Relaxed structures: Fm-3m K2O(110) on Pnma CaSnO3(100)

3 cells of K2O(110) on 2 of CaSnO3(100), with [1-1-2] along [010]; the film is strained by +1.7% and +0.5% in the plane and −0.6% along its normal. The learned potential PET-MAD placed the film on the substrate, for up to three pairs of terminations. DFT then relaxed up to 6 Å on each side of the interface, with the rest of the substrate held and the rest of the film rigid, and the same atoms of each slab alone.

The interface (28 Ca, 54 K, 111 O and 28 Sn atoms), relaxed in r2SCAN+rVV10:
221
Lattice="0 7.8854 0 -11.0202 0 0 0 0 53.76" pbc="T T F"
O -7.197 0.141 7.448
O -1.687 0.141 7.448
O -7.197 3.803 7.447
O -1.687 3.803 7.447
O -10.355 1.971 8.106
O -4.845 1.971 8.106
Ca -8.035 5.915 8.083
Ca -2.525 5.915 8.083
Sn -5.547 0.09 8.492
Sn -0.037 0.09 8.492
Ca -8.148 1.973 8.467
Ca -2.638 1.973 8.467
Sn -5.547 3.852 8.491
Sn -0.037 3.852 8.491
O -5.771 5.913 8.533
O -0.261 5.913 8.533
O -9.29 4.329 9.435
O -3.78 4.329 9.435
O -9.291 7.498 9.437
O -3.781 7.498 9.437
O -6.488 0.382 10.248
O -0.978 0.382 10.248
O -6.489 3.558 10.246
O -0.979 3.558 10.246
Ca -10.921 5.914 10.935
Ca -5.41 5.914 10.935
O -8.825 1.971 10.958
O -3.315 1.971 10.958
Sn -8.258 0.019 11.207
Sn -2.748 0.019 11.207
Sn -8.259 3.922 11.207
Sn -2.749 3.922 11.207
O -7.711 5.913 11.372
O -2.201 5.913 11.372
Ca -5.553 1.971 11.602
Ca -0.043 1.971 11.602
O -9.905 4.371 12.377
O -4.395 4.371 12.377
O -9.905 7.458 12.378
O -4.395 7.458 12.378
O -7.179 0.425 12.931
O -1.668 0.425 12.931
O -7.179 3.517 12.931
O -1.668 3.517 12.931
Ca -8.342 5.914 13.766
Ca -2.832 5.914 13.766
O -10.45 1.971 13.855
O -4.94 1.971 13.855
Sn -5.51 0 14.072
Sn 0 0 14.072
Sn -5.51 3.943 14.072
Sn 0 3.943 14.072
O -6.08 5.914 14.29
O -0.57 5.914 14.29
Ca -8.188 1.971 14.378
Ca -2.678 1.971 14.378
O -9.352 4.368 15.213
O -3.842 4.368 15.213
O -9.352 7.46 15.213
O -3.842 7.46 15.213
O -6.597 0.425 15.773
O -1.087 0.425 15.773
O -6.597 3.517 15.773
O -1.087 3.517 15.773
Ca -10.943 5.914 16.608
Ca -5.433 5.914 16.608
O -8.835 1.971 16.696
O -3.325 1.971 16.696
Sn -8.265 0 16.914
Sn -2.755 0 16.914
Sn -8.265 3.943 16.914
Sn -2.755 3.943 16.914
O -7.695 5.914 17.131
O -2.185 5.914 17.131
Ca -5.588 1.971 17.22
Ca -0.077 1.971 17.22
O -9.934 4.368 18.055
O -4.423 4.368 18.055
O -9.934 7.46 18.055
O -4.423 7.46 18.055
O -7.179 0.425 18.614
O -1.668 0.425 18.614
O -7.179 3.517 18.614
O -1.668 3.517 18.614
Ca -8.342 5.914 19.449
Ca -2.832 5.914 19.449
O -10.45 1.971 19.538
O -4.94 1.971 19.538
Sn -5.51 0 19.755
Sn 0 0 19.755
Sn -5.51 3.943 19.755
Sn 0 3.943 19.755
O -6.08 5.914 19.973
O -0.57 5.914 19.973
Ca -8.188 1.971 20.061
Ca -2.678 1.971 20.061
O -9.352 4.368 20.896
O -3.842 4.368 20.896
O -9.352 7.46 20.896
O -3.842 7.46 20.896
O -6.637 3.535 21.416
O -1.071 0.396 21.475
O -6.606 0.461 21.457
O -1.098 3.529 21.463
Ca -10.948 5.919 22.227
Ca -5.46 5.843 22.275
O -3.258 1.95 22.372
O -8.858 1.968 22.44
Sn -8.255 0 22.599
Sn -8.283 3.963 22.584
Sn -2.777 3.953 22.629
Sn -2.742 7.85 22.612
Ca -5.54 2.075 22.835
O -7.712 5.928 22.808
Ca -0.125 1.982 22.902
O -2.143 5.899 22.852
O -4.485 4.317 23.694
O -9.992 4.39 23.677
O -4.393 7.298 23.675
O -9.959 7.42 23.694
O -7.199 3.571 24.242
O -7.214 0.361 24.378
O -1.7 0.389 24.383
O -1.712 3.564 24.377
O -4.9 1.887 24.981
O -10.631 1.981 25.23
Ca -3.03 5.848 25.209
Ca -8.348 5.92 25.163
Sn -5.414 7.834 25.309
Sn -0.023 4.027 25.37
Sn -10.997 7.822 25.37
Ca -8.313 2.061 25.566
Sn -5.57 3.829 25.551
O -6.176 5.926 25.748
Ca -2.74 2 25.877
O -0.77 5.939 25.895
O -3.862 4.13 26.502
O -9.486 4.226 26.533
O -9.403 7.707 26.561
O -3.987 7.695 26.684
O -6.668 2.789 26.897
O -1.688 2.22 27.81
K -10.235 1.984 28.185
K -2.229 4.739 28.269
K -6.727 7.573 28.251
K -4.617 2.219 28.39
K -10.31 6.079 28.374
K -7.961 4.11 28.579
K -2.539 0.12 29.188
O -7.576 6.07 30.03
O -1.262 6.004 30.336
O -9.351 2.967 30.481
O -5.354 1.124 30.603
K -0.945 3.112 30.611
K -5.05 6.305 30.616
K -8.202 0.571 30.823
K -6.664 3.413 31.125
K -9.863 5.498 31.253
K -4.087 2.394 32.732
K -0.681 7.768 32.736
K -2.432 5.109 32.794
O -5.165 5.038 32.919
K -9.829 2.355 33.01
O -1.498 2.466 33.023
K -6.046 7.861 32.952
O -8.915 7.671 33.129
K -7.722 5.366 33.158
K -7.939 1.135 35.155
O -5.184 1.135 35.155
K -2.429 1.135 35.155
O -8.857 3.763 35.155
K -6.102 3.763 35.155
K -0.592 3.763 35.155
K -9.776 6.392 35.155
K -4.266 6.392 35.155
O -1.511 6.392 35.155
K -9.776 2.449 37.38
K -4.266 2.449 37.38
O -1.511 2.449 37.38
K -7.939 5.077 37.38
O -5.184 5.077 37.38
K -2.429 5.077 37.38
O -8.857 7.706 37.38
K -6.102 7.706 37.38
K -0.592 7.706 37.38
K -7.939 1.135 39.605
O -5.184 1.135 39.605
K -2.429 1.135 39.605
O -8.857 3.763 39.605
K -6.102 3.763 39.605
K -0.592 3.763 39.605
K -9.776 6.392 39.605
K -4.266 6.392 39.605
O -1.511 6.392 39.605
K -9.776 2.449 41.83
K -4.266 2.449 41.83
O -1.511 2.449 41.83
K -7.939 5.077 41.83
O -5.184 5.077 41.83
K -2.429 5.077 41.83
O -8.857 7.706 41.83
K -6.102 7.706 41.83
K -0.592 7.706 41.83
K -2.437 1.113 44.027
K -7.933 1.151 44.028
K -6.11 3.742 44.027
K -0.587 3.78 44.028
K -9.783 6.37 44.027
K -4.26 6.408 44.028
O -5.188 1.133 44.167
O -8.861 3.761 44.167
O -1.515 6.39 44.167
O -1.509 2.444 46.056
O -5.182 5.072 46.056
O -8.856 7.7 46.056
K -9.832 2.364 46.337
K -4.2 2.53 46.339
K -2.485 4.993 46.337
K -7.874 5.158 46.339
K -6.158 7.621 46.337
K -0.527 7.787 46.339

The strained slab of Fm-3m K2O(110) alone (54 K and 27 O atoms), relaxed in r2SCAN+rVV10:
81
Lattice="0 7.8854 0 -11.0202 0 0 0 0 32" pbc="T T F"
K -9.837 2.373 7.051
K -4.207 2.54 7.052
K -2.49 5.001 7.051
K -7.88 5.168 7.052
K -6.164 7.63 7.051
K -0.534 7.797 7.052
O -1.513 2.452 7.344
O -5.187 5.081 7.344
O -8.86 7.709 7.344
O -5.192 1.142 9.215
O -8.866 3.77 9.215
O -1.519 6.399 9.215
K -2.442 1.124 9.367
K -7.936 1.159 9.365
K -6.116 3.753 9.367
K -0.589 3.788 9.365
K -9.789 6.381 9.367
K -4.263 6.416 9.365
K -9.783 2.45 11.545
K -4.271 2.461 11.546
K -7.944 5.09 11.546
K -2.437 5.079 11.545
K -6.11 7.707 11.545
K -0.598 7.718 11.546
O -1.518 2.455 11.601
O -5.191 5.083 11.601
O -8.865 7.712 11.601
K -7.947 1.14 13.766
O -5.192 1.14 13.766
K -2.437 1.14 13.766
O -8.865 3.769 13.766
K -6.11 3.769 13.766
K -0.6 3.769 13.766
K -9.784 6.397 13.766
K -4.273 6.397 13.766
O -1.518 6.397 13.766
K -9.784 2.454 15.991
K -4.273 2.454 15.991
O -1.518 2.454 15.991
K -7.947 5.083 15.991
O -5.192 5.083 15.991
K -2.437 5.083 15.991
O -8.865 7.711 15.991
K -6.11 7.711 15.991
K -0.6 7.711 15.991
K -7.947 1.14 18.215
O -5.192 1.14 18.215
K -2.437 1.14 18.215
O -8.865 3.769 18.215
K -6.11 3.769 18.215
K -0.6 3.769 18.215
K -9.784 6.397 18.215
K -4.273 6.397 18.215
O -1.518 6.397 18.215
K -9.784 2.454 20.44
K -4.273 2.454 20.44
O -1.518 2.454 20.44
K -7.947 5.083 20.44
O -5.192 5.083 20.44
K -2.437 5.083 20.44
O -8.865 7.711 20.44
K -6.11 7.711 20.44
K -0.6 7.711 20.44
K -2.444 1.119 22.637
K -7.941 1.157 22.639
K -6.118 3.747 22.637
K -0.594 3.785 22.639
K -9.791 6.376 22.637
K -4.268 6.414 22.639
O -5.196 1.139 22.778
O -8.869 3.767 22.778
O -1.522 6.396 22.778
O -1.516 2.449 24.667
O -5.19 5.078 24.667
O -8.863 7.706 24.667
K -9.839 2.37 24.947
K -4.208 2.535 24.95
K -2.492 4.998 24.947
K -7.881 5.164 24.95
K -6.166 7.627 24.947
K -0.535 7.792 24.95
